Relaxed structures from a DFT study of gaseous V(O)H; name: hydridooxovanadium

They can include metastable forms and fragments. An ion may have rearranged or come apart. Learned potentials proposed many of the starting structures.

The neutral form of V(O)H (1 H, 1 O and 1 V atoms, triplet), relaxed in ωB97X-D3(BJ):
3
pbc="F F F"
V -0.058 -0.435 0.279
O 1.4 0.13 0.338
H -1.343 0.306 -0.617

The cation of V(O)H (1 H, 1 O and 1 V atoms, charge +1, doublet), relaxed in ωB97X-D3(BJ):
3
pbc="F F F"
V 0.083 -0.502 0.429
O 1.105 0.504 -0.042
H -1.188 -0.002 -0.387

The anion of V(O)H (1 H, 1 O and 1 V atoms, charge -1, quartet), relaxed in ωB97X-D3(BJ):
3
pbc="F F F"
V -0.024 -0.417 0.289
O 1.474 0.202 0.34
H -1.45 0.216 -0.629
